Relaxed structures: Pmn21 Cu2CdSiSe4(010) on P63/mmc SrAgP(10-10)

2 cells of Cu2CdSiSe4(010) on 3 of SrAgP(10-10), with [100] along [0001]; the film is strained by +3.3% and +0.5% in the plane and −1.8% along its normal. The learned potential PET-MAD placed the film on the substrate, for up to three pairs of terminations. DFT then relaxed up to 6 Å on each side of the interface, with the rest of the substrate held and the rest of the film rigid, and the same atoms of each slab alone.

The interface (36 Ag, 16 Cd, 32 Cu, 36 P, 64 Se, 16 Si and 36 Sr atoms), relaxed in r2SCAN+rVV10:
236
Lattice="0 8.2512 0 -13.1819 0 0 0 0 64" pbc="T T F"
Ag -10.984 6.186 7.322
Ag -6.59 6.186 7.322
Ag -2.196 6.186 7.322
P -13.18 6.184 8.304
P -8.787 6.184 8.304
P -4.393 6.184 8.304
Sr -10.981 0.007 9.634
Sr -6.587 0.007 9.634
Sr -2.193 0.007 9.634
Sr -10.985 4.12 9.632
Sr -6.59 4.12 9.632
Sr -2.196 4.12 9.632
P -8.789 2.064 10.733
P -4.394 2.064 10.733
P -0.001 2.064 10.733
Ag -8.79 6.186 10.834
Ag -4.396 6.186 10.834
Ag -0.002 6.186 10.834
Ag -10.983 2.063 12.096
Ag -6.589 2.063 12.096
Ag -2.195 2.063 12.096
P -10.987 6.192 12.097
P -6.593 6.192 12.097
P -2.199 6.192 12.097
Sr -8.788 0 13.361
Sr -4.394 0 13.361
Sr 0 0 13.361
Sr -8.788 4.126 13.361
Sr -4.394 4.126 13.361
Sr 0 4.126 13.361
P -10.985 2.063 14.63
P -6.591 2.063 14.63
P -2.197 2.063 14.63
Ag -10.985 6.188 14.63
Ag -6.591 6.188 14.63
Ag -2.197 6.188 14.63
Ag -8.788 2.063 15.898
Ag -4.394 2.063 15.898
Ag 0 2.063 15.898
P -8.788 6.188 15.898
P -4.394 6.188 15.898
P 0 6.188 15.898
Sr -10.985 0 17.166
Sr -6.591 0 17.166
Sr -2.197 0 17.166
Sr -10.985 4.126 17.166
Sr -6.591 4.126 17.166
Sr -2.197 4.126 17.166
P -8.788 2.063 18.435
P -4.394 2.063 18.435
P 0 2.063 18.435
Ag -8.788 6.188 18.435
Ag -4.394 6.188 18.435
Ag 0 6.188 18.435
Ag -10.985 2.063 19.703
Ag -6.591 2.063 19.703
Ag -2.197 2.063 19.703
P -10.985 6.188 19.703
P -6.591 6.188 19.703
P -2.197 6.188 19.703
Sr -8.788 0 20.972
Sr -4.394 0 20.972
Sr 0 0 20.972
Sr -8.788 4.126 20.972
Sr -4.394 4.126 20.972
Sr 0 4.126 20.972
P -10.985 2.063 22.24
P -6.591 2.063 22.24
P -2.197 2.063 22.24
Ag -10.985 6.188 22.24
Ag -6.591 6.188 22.24
Ag -2.197 6.188 22.24
Ag -8.788 2.063 23.509
Ag -4.394 2.063 23.509
Ag 0 2.063 23.509
P -8.788 6.188 23.509
P -4.394 6.188 23.509
P 0 6.188 23.509
Sr -10.985 0 24.777
Sr -6.591 0 24.777
Sr -2.197 0 24.777
Sr -10.985 4.126 24.777
Sr -6.591 4.126 24.777
Sr -2.197 4.126 24.777
P -8.787 2.058 26.018
P -4.396 2.053 26.047
P -0.019 2.061 26.038
Ag -8.786 6.194 26.041
Ag -4.393 6.154 26.04
Ag -0.009 6.181 26.029
Ag -10.987 2.056 27.21
Ag -6.597 2.063 27.254
Ag -2.213 2.133 27.28
P -10.99 6.188 27.371
P -6.598 6.172 27.39
P -2.196 6.181 27.399
Sr -8.819 4.133 28.523
Sr -13.139 4.176 28.541
Sr -13.153 8.208 28.506
Sr -4.419 8.168 28.496
Sr -4.442 4.189 28.648
Sr -8.808 8.209 28.582
P -6.675 2.035 29.726
P -10.957 2.063 29.67
P -2.167 2.016 29.776
Ag -4.497 1.92 30.75
Ag -13.081 2.045 30.83
Ag -8.809 2.088 30.936
Cu -2.199 3.125 31.728
Se -4.144 4.492 32.129
Se -10.557 4.445 32.201
Se -10.646 7.995 32.209
Se -3.871 8.033 32.368
Cu -8.395 0.052 32.794
Cu -8.304 4.199 32.807
Se -0.498 5.967 32.988
Cu -1.557 8.033 32.995
Se -7.174 6.281 33.061
Cd -11.39 2.12 33.25
Si -11.412 6.202 33.407
Si -4.856 6.258 33.409
Se -0.976 2.024 33.531
Se -7.449 2.104 33.546
Cd -4.741 2.184 33.522
Cd -1.571 6.201 35.43
Cd -8.236 6.203 35.537
Se -10.897 6.202 35.645
Se -4.269 6.173 35.622
Si -8.217 2.08 35.736
Se -10.527 2.077 35.821
Si -1.607 2.08 35.755
Se -3.912 2.064 35.994
Cu -11.534 0.054 36.671
Cu -11.531 4.099 36.673
Cu -4.956 4.125 36.681
Cu -4.948 8.236 36.674
Se -7.354 0.219 36.788
Se -0.763 0.219 36.788
Se -7.352 3.936 36.791
Se -0.761 3.936 36.791
Se -10.647 4.347 38.936
Se -4.056 4.347 38.936
Se -10.649 8.062 38.936
Se -4.058 8.062 38.936
Cu -8.244 0.02 39.047
Cu -1.653 0.02 39.047
Cu -8.241 4.141 39.052
Cu -1.65 4.141 39.052
Se -7.204 6.206 39.771
Se -0.613 6.206 39.771
Si -11.498 6.204 40.018
Si -4.907 6.204 40.018
Se -7.583 2.079 40.148
Se -0.992 2.079 40.148
Cd -11.494 2.079 40.154
Cd -4.903 2.079 40.154
Se -10.882 6.207 42.231
Cd -8.203 6.202 42.222
Se -4.291 6.207 42.231
Cd -1.612 6.202 42.222
Si -8.2 2.079 42.36
Si -1.609 2.079 42.36
Se -10.497 2.081 42.606
Se -3.906 2.081 42.606
Cu -11.542 0.018 43.326
Cu -4.951 0.018 43.326
Cu -11.539 4.143 43.33
Cu -4.948 4.143 43.33
Se -7.354 0.219 43.439
Se -0.763 0.219 43.439
Se -7.352 3.936 43.442
Se -0.761 3.936 43.442
Se -10.647 4.347 45.588
Se -4.056 4.347 45.588
Se -10.649 8.062 45.587
Se -4.058 8.062 45.587
Cu -8.244 0.02 45.698
Cu -1.653 0.02 45.698
Cu -8.241 4.141 45.703
Cu -1.65 4.141 45.703
Se -7.204 6.206 46.422
Se -0.613 6.206 46.422
Si -11.498 6.204 46.669
Si -4.907 6.204 46.669
Cd -11.494 2.079 46.805
Se -7.583 2.079 46.799
Cd -4.903 2.079 46.805
Se -0.992 2.079 46.799
Se -10.882 6.207 48.883
Cd -8.203 6.202 48.874
Se -4.291 6.207 48.883
Cd -1.612 6.202 48.874
Si -8.2 2.079 49.012
Si -1.609 2.079 49.012
Se -10.497 2.081 49.257
Se -3.906 2.081 49.257
Cu -11.542 0.018 49.977
Cu -4.951 0.018 49.977
Cu -11.539 4.143 49.981
Cu -4.948 4.143 49.981
Se -7.354 0.219 50.09
Se -0.763 0.219 50.09
Se -7.352 3.936 50.094
Se -0.761 3.936 50.094
Se -10.647 4.347 52.239
Se -4.056 4.347 52.239
Se -10.649 8.062 52.238
Se -4.058 8.062 52.238
Cu -8.244 0.02 52.349
Cu -1.653 0.02 52.349
Cu -8.241 4.141 52.355
Cu -1.65 4.141 52.355
Se -7.209 6.207 53.029
Se -0.618 6.207 53.029
Si -11.509 6.205 53.282
Si -4.918 6.205 53.282
Se -7.617 2.081 53.426
Se -1.026 2.081 53.426
Cd -11.53 2.077 53.506
Cd -4.939 2.077 53.506
Se -10.868 6.202 55.486
Cd -8.152 6.209 55.517
Se -4.277 6.202 55.486
Cd -1.561 6.209 55.517
Si -8.195 2.082 55.664
Si -1.604 2.082 55.664
Cu -11.795 0.086 55.981
Cu -5.204 0.086 55.981
Se -10.507 2.077 56.007
Se -3.916 2.077 56.007
Cu -11.792 4.067 55.987
Cu -5.201 4.067 55.987
Se -7.401 0.232 56.76
Se -0.81 0.232 56.76
Se -7.401 3.93 56.757
Se -0.81 3.93 56.757

The strained slab of Pmn21 Cu2CdSiSe4(010) alone (16 Cd, 32 Cu, 64 Se and 16 Si atoms), relaxed in r2SCAN+rVV10:
128
Lattice="0 8.2512 0 -13.1819 0 0 0 0 38.4" pbc="T T F"
Se -10.691 4.348 6.95
Se -4.1 4.347 6.949
Se -10.693 8.056 6.95
Se -4.102 8.055 6.95
Cu -8.482 4.217 7.713
Cu -1.891 4.217 7.713
Se -7.21 6.2 7.711
Se -0.619 6.2 7.711
Cu -8.483 8.182 7.712
Cu -1.892 8.182 7.712
Si -11.477 6.202 8.048
Si -4.886 6.201 8.048
Cd -11.445 2.077 8.197
Se -7.569 2.074 8.205
Cd -4.854 2.077 8.196
Se -0.978 2.074 8.205
Cd -8.237 6.196 10.209
Cd -1.645 6.196 10.209
Se -10.917 6.201 10.284
Se -4.326 6.201 10.284
Si -8.211 2.074 10.42
Si -1.62 2.074 10.42
Se -10.507 2.075 10.678
Se -3.916 2.075 10.678
Cu -11.543 0.006 11.363
Cu -4.952 0.006 11.363
Cu -11.541 4.146 11.364
Cu -4.95 4.145 11.364
Se -7.355 0.214 11.473
Se -0.764 0.214 11.473
Se -7.353 3.931 11.477
Se -0.762 3.931 11.477
Se -10.647 4.341 13.622
Se -4.056 4.341 13.622
Se -10.649 8.057 13.622
Se -4.059 8.057 13.622
Cu -8.245 0.015 13.733
Cu -1.654 0.015 13.733
Cu -8.241 4.136 13.738
Cu -1.651 4.136 13.738
Se -7.205 6.201 14.457
Se -0.614 6.201 14.457
Si -11.498 6.199 14.704
Si -4.907 6.199 14.704
Cd -11.495 2.073 14.84
Se -7.584 2.074 14.834
Cd -4.904 2.073 14.84
Se -0.993 2.074 14.834
Se -10.883 6.201 16.917
Cd -8.204 6.197 16.908
Se -4.292 6.201 16.917
Cd -1.613 6.197 16.908
Si -8.201 2.074 17.046
Si -1.61 2.074 17.046
Se -10.498 2.075 17.292
Se -3.907 2.075 17.292
Cu -11.542 0.013 18.012
Cu -4.952 0.013 18.012
Cu -11.54 4.138 18.016
Cu -4.949 4.138 18.016
Se -7.355 0.214 18.125
Se -0.764 0.214 18.125
Se -7.353 3.931 18.128
Se -0.762 3.931 18.128
Se -10.647 4.341 20.274
Se -4.056 4.341 20.274
Se -10.649 8.057 20.273
Se -4.059 8.057 20.273
Cu -8.245 0.015 20.384
Cu -1.654 0.015 20.384
Cu -8.241 4.136 20.389
Cu -1.651 4.136 20.389
Se -7.205 6.201 21.108
Se -0.614 6.201 21.108
Si -11.498 6.199 21.355
Si -4.907 6.199 21.355
Cd -11.495 2.073 21.491
Se -7.584 2.074 21.485
Cd -4.904 2.073 21.491
Se -0.993 2.074 21.485
Se -10.883 6.201 23.569
Cd -8.204 6.197 23.56
Se -4.292 6.201 23.569
Cd -1.613 6.197 23.56
Si -8.201 2.074 23.698
Si -1.61 2.074 23.698
Se -10.498 2.075 23.943
Se -3.907 2.075 23.943
Cu -11.542 0.013 24.663
Cu -4.952 0.013 24.663
Cu -11.54 4.138 24.667
Cu -4.949 4.138 24.667
Se -7.355 0.214 24.776
Se -0.764 0.214 24.776
Se -7.353 3.931 24.78
Se -0.762 3.931 24.78
Se -10.647 4.341 26.925
Se -4.056 4.341 26.925
Se -10.649 8.057 26.924
Se -4.059 8.057 26.924
Cu -8.245 0.015 27.035
Cu -1.654 0.015 27.035
Cu -8.241 4.136 27.041
Cu -1.651 4.136 27.041
Se -7.209 6.202 27.715
Se -0.618 6.202 27.715
Si -11.509 6.199 27.968
Si -4.918 6.199 27.968
Se -7.617 2.076 28.112
Se -1.026 2.076 28.112
Cd -11.53 2.072 28.192
Cd -4.939 2.072 28.192
Se -10.868 6.197 30.172
Cd -8.153 6.203 30.203
Se -4.277 6.197 30.172
Cd -1.562 6.203 30.203
Si -8.196 2.077 30.35
Si -1.605 2.077 30.35
Cu -11.795 0.081 30.667
Cu -5.204 0.081 30.667
Se -10.507 2.072 30.693
Se -3.916 2.072 30.693
Cu -11.793 4.062 30.673
Cu -5.202 4.062 30.673
Se -7.402 0.227 31.446
Se -0.811 0.227 31.446
Se -7.402 3.925 31.443
Se -0.811 3.925 31.443
